Relaxed surfaces of TlSbF6 (R-3)

Miller indices refer to the conventional cell with roughly a = 7.6 Å, c = 7.8 Å. A slab's termination, or an adsorbate's site, needn't be the most stable one. Unless it was free, the lattice is the bulk crystal's, which may come from another functional.

A (11-20) slab (18 F, 3 Sb and 3 Tl atoms), relaxed in r2SCAN+rVV10:
24
Lattice="5.0094 0 0 -1.1966 6.5393 0 0 0 24.8824" pbc="T T F"
F 2.973 5.689 7.229
F 1.512 0.465 7.653
F 4.26 1.701 8.247
Sb 0 0.006 8.678
Tl 1.926 3.262 8.757
F -0.442 4.858 9.15
F 2.307 6.115 9.759
F 0.841 0.823 10.181
F 3.533 2.501 10.945
F 0.938 3.656 11.397
F 3.731 4.982 12.005
Tl 2.505 0 12.441
Sb -0.598 3.27 12.441
F 0.081 1.557 12.877
F 2.875 2.883 13.486
F 0.279 4.039 13.938
F 2.972 5.716 14.702
F 1.506 0.425 15.123
F 4.255 1.681 15.733
Tl 1.887 3.278 16.126
Sb 3.813 6.534 16.204
F -0.448 4.839 16.636
F 2.301 6.075 17.23
F 0.84 0.851 17.653

A (41-50) slab (48 F, 8 Sb and 8 Tl atoms), relaxed in r2SCAN+rVV10 with the first 32 atoms held:
64
Lattice="7.5697 0 0 -2.5232 11.4496 0 0 0 27.0194" pbc="T T F"
F 6.165 0.825 11.268
F 3.928 2.356 11.32
F 1.405 4.194 11.333
Tl -1.262 5.725 11.385
Sb 2.523 5.725 11.385
F 3.642 7.256 11.437
F 1.119 9.094 11.45
F -1.119 10.625 11.502
F 3.642 4.914 12.685
F 1.405 6.445 12.737
F -1.119 8.283 12.749
Sb 0 9.814 12.801
Tl 3.785 9.814 12.801
F 1.119 1.733 12.866
F 6.451 3.264 12.918
F 1.119 11.345 12.854
F 1.119 9.003 14.101
F 6.451 0.923 14.166
Sb 0 2.453 14.218
Tl 3.785 2.453 14.218
F -1.119 10.534 14.153
F 1.119 3.984 14.27
F 6.165 5.822 14.283
F 3.928 7.353 14.335
F 1.119 1.643 15.518
F 6.451 3.174 15.57
F 3.928 5.012 15.582
Tl 1.262 6.543 15.634
Sb 5.046 6.543 15.634
F -1.405 8.074 15.687
F 3.642 9.912 15.699
F 1.405 11.442 15.751
F -1.248 8.305 7.239
F 4.018 9.794 7.265
F 4.033 7.468 8.513
Sb 5.146 8.994 8.54
F 6.204 0.954 8.637
F -1.307 10.537 8.644
F 3.896 2.394 8.674
Tl 1.4 8.995 8.682
F 3.96 0.081 9.915
F -1.306 8.18 9.859
F 4.029 9.709 9.916
Tl 1.261 1.562 10.015
Sb 5.053 1.651 9.957
F 6.161 3.193 10.034
F 3.629 5.003 10.048
F 1.386 6.541 10.092
F 6.183 5.727 16.927
F 3.94 7.264 16.972
F 1.409 9.074 16.985
Tl -1.261 10.706 17.004
F 6.133 0.736 17.104
F 3.54 2.558 17.104
Sb 2.517 10.617 17.063
F 1.306 4.088 17.16
Tl 6.169 3.273 18.337
F 3.674 9.873 18.345
F 1.307 1.73 18.376
F 1.366 11.314 18.382
Sb 2.424 3.274 18.479
F 3.537 4.799 18.506
F 3.552 2.473 19.755
F 1.248 3.963 19.781

A (10-10) slab (30 F, 5 Sb and 5 Tl atoms), relaxed in r2SCAN+rVV10 with the first 14 atoms held:
40
Lattice="7.4955 0 0 0 7.5697 0 0 0 25.9824" pbc="T T F"
F 1.493 1.405 11.168
F 3.296 3.928 11.528
F 4.789 6.165 11.868
F 6.454 1.405 11.95
F 0.452 3.642 12.291
F 2.254 6.165 12.651
Tl 3.748 1.262 12.991
Sb 3.748 5.046 12.991
F 5.241 3.928 13.332
F 7.044 6.451 13.691
F 1.042 1.119 14.032
F 2.706 3.928 14.114
F 4.2 6.165 14.455
F 6.002 1.119 14.814
F 3.315 6.339 7.24
F 4.765 1.079 7.547
F 2.252 1.051 8.345
Sb 3.75 7.511 8.65
Tl 3.707 3.69 8.785
F 5.25 6.399 9.033
F 7.03 1.415 9.376
F 1.048 3.654 9.705
F 2.705 6.388 9.791
F 4.189 1.059 10.138
F 6.01 3.66 10.467
Sb 0 2.522 10.82
Tl 7.483 6.358 10.828
Sb 0 0.001 15.163
Tl 0.013 3.735 15.154
F 1.485 6.433 15.515
F 3.306 1.464 15.845
F 4.791 3.705 16.191
F 6.447 6.439 16.277
F 0.466 1.108 16.607
F 2.246 3.694 16.949
Tl 3.788 6.403 17.198
Sb 3.746 2.582 17.332
F 5.244 1.472 17.638
F 2.731 1.445 18.435
F 4.181 3.754 18.743

A (01-12) slab (24 F, 4 Sb and 4 Tl atoms), relaxed in r2SCAN+rVV10:
32
Lattice="5.0094 0 0 0 7.4955 0 0 0 27.6161" pbc="T T F"
F 4.034 3.283 7.256
F 2.439 5.286 8.16
F 1.772 2.641 8.549
Sb 3.264 3.75 8.894
Tl 0.642 7.495 8.962
F 4.784 4.811 9.36
F 4.141 2.274 9.746
F 3.326 7.081 10.445
F 2.555 4.187 10.61
F 1.749 1.493 11.353
F 1.085 6.474 11.702
Tl 0.144 3.754 12.129
Sb 2.615 0.011 12.159
F 4.143 1.051 12.567
F 3.461 6 12.932
F 2.745 3.303 13.764
F 1.889 0.444 13.852
F 1.173 5.243 14.684
F 0.491 2.697 15.049
Sb 2.019 3.737 15.457
Tl 4.49 7.49 15.487
F 3.549 4.769 15.914
F 2.885 2.254 16.263
F 2.079 7.057 17.006
F 1.308 4.162 17.171
F 0.493 1.474 17.87
F 4.859 6.432 18.256
Tl 3.992 3.749 18.654
Sb 1.37 7.494 18.722
F 2.862 1.106 19.067
F 2.196 5.957 19.456
F 0.601 0.465 20.36

A (0001) slab (60 F, 10 Sb and 10 Tl atoms), relaxed in r2SCAN+rVV10:
80
Lattice="7.4955 0 0 0 12.9826 0 0 0 27.0162" pbc="T T F"
F 6.612 5.284 7.244
F 3.314 9.618 7.241
F 1.657 4.32 7.445
Tl 0.086 12.959 7.449
F 7.077 2.62 7.493
F 5.309 11.428 7.471
F 2.748 12.231 7.502
Sb 0.071 4.21 8.436
Sb 3.765 10.944 8.477
F 6.029 3.962 9.541
F 0.503 5.726 9.511
F 4.803 9.746 9.521
F 2.234 10.528 9.526
Tl 3.741 2.301 9.737
F 1.012 3.134 9.711
Tl 0.022 8.514 9.723
F 4.188 12.312 9.73
F 1.464 0.356 9.927
F 6.433 1.072 9.921
F 3.312 5.003 9.894
F 5.286 6.851 9.901
F 2.696 7.643 9.888
F 7.072 11.51 9.929
Sb 3.758 6.502 10.954
Sb 7.486 12.971 11.076
F 4.787 5.382 12.102
F 2.265 6.161 12.087
F 4.204 7.956 12.101
F 0.426 1.462 12.175
Tl 7.484 4.36 12.168
F 1.053 11.856 12.173
F 5.995 12.615 12.183
F 5.216 2.491 12.349
Tl 3.754 10.786 12.281
F 3.283 0.691 12.412
F 2.693 3.263 12.377
F 7.059 7.209 12.358
F 1.494 9.006 12.396
F 6.466 9.783 12.385
Sb 3.748 2.164 13.508
Sb 0 8.655 13.508
F 4.802 1.064 14.639
F 4.213 3.637 14.604
F 1.029 7.528 14.631
F 6.002 8.305 14.62
F 2.28 1.837 14.667
Tl 3.741 6.524 14.735
F 0.437 10.101 14.659
F 7.069 2.865 14.841
F 1.5 4.695 14.833
F 6.442 5.454 14.844
Tl 0.012 12.95 14.848
F 3.291 9.354 14.915
F 5.231 11.149 14.929
F 2.709 11.928 14.914
Sb 0.01 4.34 15.941
Sb 3.737 10.808 16.062
F 1.062 3.256 17.095
F 6.032 3.972 17.089
F 0.424 5.8 17.087
F 4.799 9.668 17.128
F 2.209 10.46 17.115
F 4.183 12.307 17.122
F 6.483 1.194 17.305
Tl 3.754 2.026 17.279
F 3.308 4.998 17.286
Tl 7.473 8.796 17.293
F 1.466 0.366 17.475
F 5.261 6.782 17.49
F 2.692 7.564 17.496
F 6.992 11.584 17.505
Sb 3.73 6.367 18.539
Sb 7.425 0.118 18.58
F 0.418 1.708 19.524
F 4.748 5.08 19.514
F 2.187 5.882 19.545
F 5.838 0.008 19.571
Tl 7.41 4.351 19.567
F 4.182 7.692 19.775
F 0.884 12.027 19.772

A (3-2-12) slab (30 F, 5 Sb and 5 Tl atoms), relaxed in r2SCAN+rVV10:
40
Lattice="6.6479 0 0 0.9017 8.9702 0 0 0 25.9248" pbc="T T F"
F 1.819 5.945 7.226
F 2.392 8.436 8.175
F 4.232 6.431 8.368
Sb 2.418 6.664 8.846
Tl 1.902 2.126 8.978
F 4.244 0.223 9.215
F 7.289 6.833 9.48
F 2.492 4.9 9.6
F 4.807 2.625 10.107
F 6.676 0.698 10.367
F 3.051 7.33 10.529
Sb 4.848 0.884 10.868
Tl 5.275 5.451 10.875
F 0.895 3.266 11.314
F 3.025 1.096 11.382
F 5.82 8.123 11.638
F 1.363 5.726 12.241
F 3.315 3.853 12.374
F 5.429 1.577 12.533
Sb 1.521 3.981 12.962
Tl 1.971 8.466 12.962
F 4.26 6.385 13.392
F 6.374 4.109 13.551
F 1.678 2.237 13.684
F 4.771 8.81 14.287
F 6.664 6.866 14.543
F 2.147 4.696 14.611
Tl 4.414 2.511 15.05
Sb 4.841 7.079 15.057
F 6.638 0.632 15.396
F 3.013 7.264 15.558
F 4.882 5.337 15.817
F 0.55 3.062 16.325
F 2.4 1.129 16.444
F 5.445 7.739 16.71
Tl 1.139 5.836 16.947
Sb 0.624 1.298 17.079
F 5.457 1.531 17.557
F 1.551 8.496 17.75
F 1.222 2.017 18.699

A (3-1-21) slab (60 F, 10 Sb and 10 Tl atoms), relaxed in r2SCAN+rVV10 with the first 30 atoms held:
80
Lattice="10.0189 0 0 1.7949 10.5006 0 0 0 26.0698" pbc="T T F"
F 5.505 10.029 11.731
F 10.514 10.029 11.731
F 0.935 0.956 11.817
F 5.945 0.956 11.817
F 3.554 2.234 11.812
F 8.563 2.234 11.812
F 0.858 4.075 11.923
F 5.867 4.075 11.923
F 3.476 5.353 11.919
F 8.485 5.353 11.919
Tl 3.103 8.405 11.868
Tl 8.112 8.405 11.868
F 5.71 6.781 12.005
F 10.72 6.781 12.005
Sb 5.009 5.35 13.035
Sb 10.019 5.35 13.035
F 4.308 3.92 14.065
F 9.318 3.92 14.065
F 4.152 6.626 14.146
F 9.161 6.626 14.146
Tl 1.906 2.296 14.202
Tl 6.916 2.296 14.202
F 1.534 5.348 14.151
F 6.543 5.348 14.151
F 4.514 0.672 14.339
F 9.523 0.672 14.339
F 1.456 8.467 14.257
F 6.465 8.467 14.257
F 4.074 9.745 14.253
F 9.084 9.745 14.253
F 1.44 5.659 7.307
F 4.064 6.984 7.282
F 9.093 7.034 7.266
F 11.315 8.427 7.33
F 6.436 5.689 7.359
F 6.374 8.411 7.373
Tl 8.633 9.835 7.455
Sb 5.568 7.019 8.388
Sb 10.646 6.997 8.351
F 4.879 5.576 9.45
F 9.894 5.595 9.409
F 2.118 6.975 9.527
F 7.112 6.996 9.526
F 9.766 8.292 9.461
F 2.919 0.978 9.558
F 7.894 0.956 9.558
Tl 2.505 4.046 9.613
Tl 7.498 4.119 9.625
F 4.775 8.276 9.553
F 2.04 10.183 9.595
F 7.093 10.161 9.611
F 5.155 2.358 9.655
F 10.107 2.401 9.667
Sb 4.41 0.954 10.7
Sb 9.426 0.955 10.694
Sb 5.609 9.747 15.37
Sb 10.612 9.746 15.376
Tl 2.521 6.582 16.445
F 4.864 8.343 16.415
F 9.93 8.3 16.403
F 2.926 0.54 16.459
F 7.978 0.518 16.475
F 5.243 2.425 16.517
F 2.906 3.705 16.544
F 7.901 3.726 16.542
Tl 7.514 6.655 16.457
F 2.125 9.745 16.512
F 7.1 9.723 16.512
F 10.272 2.409 16.608
F 5.14 5.125 16.62
F 10.144 5.106 16.66
Sb 4.451 3.682 17.682
Sb 9.391 3.704 17.719
Tl 1.386 0.866 18.615
F 3.645 2.29 18.697
F 8.723 2.274 18.74
F 3.583 5.012 18.711
F 0.926 3.667 18.804
F 5.955 3.717 18.787
F 8.579 5.042 18.763

A (12-32) slab (30 F, 5 Sb and 5 Tl atoms), relaxed in r2SCAN+rVV10:
40
Lattice="6.6479 0 0 -0.9017 8.9702 0 0 0 26.4212" pbc="T T F"
F 1.448 2.365 7.228
F 0.966 0.507 9.128
F 3.339 1.785 9.093
Sb 1.521 2.324 9.093
F 2.147 4.136 9.147
F -0.257 2.962 9.229
Tl 1.03 6.803 9.236
F 3.841 8.03 9.245
F 1.633 2.31 11.005
Tl 4.377 3.511 11.129
F 3.339 6.292 11.129
F 5.76 7.51 11.076
Sb 3.947 8.093 11.123
F 5.459 0.913 11.15
F 2.127 8.641 11.189
F 0.502 5.051 11.315
F 4.051 8.103 13.018
F 2.408 4.38 13.122
Tl 1.07 0.504 13.211
F -0.032 3.207 13.176
Sb 0.619 4.989 13.211
F 1.27 6.771 13.245
F 5.478 5.598 13.3
F 3.835 1.875 13.403
F 0.736 4.927 15.106
F 5.759 1.337 15.232
F 3.328 0.095 15.271
Sb 3.939 1.885 15.298
F 2.126 2.468 15.345
F 4.547 3.686 15.292
Tl 3.509 6.467 15.292
F -0.395 7.668 15.417
F 4.045 1.948 17.176
Tl 0.208 3.175 17.185
F 1.495 7.017 17.192
F 1.173 0.5 17.293
F 5.739 5.842 17.274
Sb -0.283 7.654 17.328
F 4.546 8.193 17.328
F -0.21 7.613 19.193
